Relaxed surfaces of WO3 (P21/c)

Miller indices refer to the conventional cell with roughly a = 5.3 Å, b = 5.2 Å, c = 7.7 Å, beta = 91.5°. A slab's termination, or an adsorbate's site, needn't be the most stable one. Unless it was free, the lattice is the bulk crystal's, which may come from another functional.

A (001) slab (24 O and 8 W atoms), relaxed in r2SCAN:
32
Lattice="5.1933 0 0 0 5.285 0 0 0 30.3101" pbc="T T F"
O 1.027 1.323 7.152
W 1.304 1.319 8.813
O 2.672 2.593 8.934
O 2.509 5.153 8.941
O 5.064 0.059 9.326
O 0.02 2.72 9.315
W 3.866 3.965 9.576
O 1.576 1.298 11.162
O 3.582 3.945 11.276
W 1.252 1.252 12.867
O 5.06 2.446 12.971
O 0.191 5.038 12.961
O 2.792 0.13 13.397
O 2.468 2.728 13.407
W 3.853 3.92 13.505
O 1.001 1.213 15.102
O 4.192 3.887 15.208
W 1.341 1.18 16.805
O 2.725 2.372 16.904
O 2.402 4.97 16.913
O 5.002 0.062 17.349
O 0.133 2.653 17.339
W 3.941 3.848 17.443
O 1.611 1.155 19.034
O 3.617 3.802 19.148
W 1.327 1.135 20.734
O 5.173 2.38 20.996
O 0.13 5.04 20.984
O 2.521 2.507 21.377
O 2.684 5.232 21.369
W 3.889 3.781 21.497
O 4.166 3.777 23.159

A (102) slab (48 O and 16 W atoms), relaxed in r2SCAN:
64
Lattice="5.1933 0 0 0 13.2504 0 0 0 26.4904" pbc="T T F"
O 3.609 6.118 6.836
O 4.181 12.744 6.836
O 0.897 3.667 7.927
O 1.7 10.292 7.927
O 2.263 1.242 8.105
O 0.334 7.867 8.105
W 3.729 0.166 8.325
W 4.061 6.791 8.325
O 5.033 1.246 8.93
O 2.757 7.871 8.93
W 1.298 2.585 9.16
W 1.299 9.21 9.16
O 4.318 5.493 9.516
O 3.472 12.118 9.516
O 2.826 3.314 9.839
O 4.963 9.939 9.839
O 0.203 3.287 10.543
O 2.393 9.913 10.543
O 1.729 1.032 10.89
O 0.867 7.658 10.89
W 3.933 4.265 11.188
W 3.857 10.89 11.188
O 2.382 5.433 11.377
O 0.214 12.058 11.377
O 4.99 5.435 12.107
O 2.8 12.06 12.107
W 1.26 0.058 12.251
W 1.337 6.684 12.251
O 3.502 3.19 12.505
O 4.288 9.815 12.505
O 5.047 1.022 12.909
O 2.743 7.647 12.909
O 2.451 0.933 13.581
O 0.146 7.558 13.581
O 1.692 5.39 13.986
O 0.905 12.015 13.986
W 3.856 1.896 14.239
W 3.933 8.521 14.239
O 0.203 3.144 14.383
O 2.394 9.77 14.383
O 2.811 3.147 15.113
O 4.979 9.772 15.113
W 1.261 4.314 15.302
W 1.336 10.939 15.302
O 4.326 0.922 15.601
O 3.464 7.547 15.601
O 4.99 5.292 15.947
O 2.8 11.917 15.947
O 2.367 5.265 16.651
O 0.23 11.891 16.651
O 0.875 3.086 16.975
O 1.721 9.712 16.975
W 3.895 5.994 17.33
W 3.894 12.62 17.33
O 2.436 0.709 17.56
O 0.161 7.334 17.56
W 1.132 1.788 18.165
W 1.465 8.413 18.165
O 4.86 0.712 18.386
O 2.93 7.338 18.386
O 4.297 4.913 18.563
O 3.493 11.538 18.563
O 1.584 2.461 19.655
O 1.012 9.086 19.655

A (110) slab (36 O and 12 W atoms), relaxed in r2SCAN:
48
Lattice="7.4095 0 0 -0.1321 7.7406 0 0 0 25.868" pbc="T T F"
O 3.573 1.748 6.981
O 0.118 2.068 6.982
W 3.681 1.678 8.661
W 0.009 2.137 8.662
O 1.78 5.774 8.745
O 3.654 3.864 8.821
O -0.087 7.692 8.821
O 5.55 1.903 8.886
O -0.045 3.955 8.931
O 5.485 5.783 8.867
O 3.595 7.601 8.93
O 1.846 1.912 9.109
W 3.62 5.597 9.24
W -0.055 5.959 9.24
O 7.294 1.749 10.958
O 3.805 2.066 10.957
O 3.547 5.605 10.96
O 0.018 5.953 10.96
W -0.023 1.689 12.686
W 3.71 2.12 12.685
O 3.819 -0.001 12.838
O 0.03 3.81 12.839
O 5.491 5.701 12.79
O 1.852 1.831 12.88
O 3.607 3.868 13.029
O 1.785 5.848 12.988
O 7.228 7.679 13.03
O 5.556 1.977 13.078
W -0.072 5.558 13.183
W 3.66 5.989 13.182
O 3.62 1.726 14.908
O 0.09 2.074 14.908
O 7.242 5.612 14.911
O 3.753 5.929 14.91
W 3.692 1.719 16.628
W 0.017 2.082 16.628
O 1.792 5.767 16.759
O 0.042 0.078 16.938
O 3.683 3.723 16.937
O 5.562 1.896 17.001
O -0.017 3.814 17.047
O 5.497 5.775 16.982
O 3.592 7.727 17.047
O 1.857 1.905 17.123
W 3.628 5.541 17.206
W -0.043 6 17.207
O 3.52 5.61 18.886
O 0.064 5.93 18.887
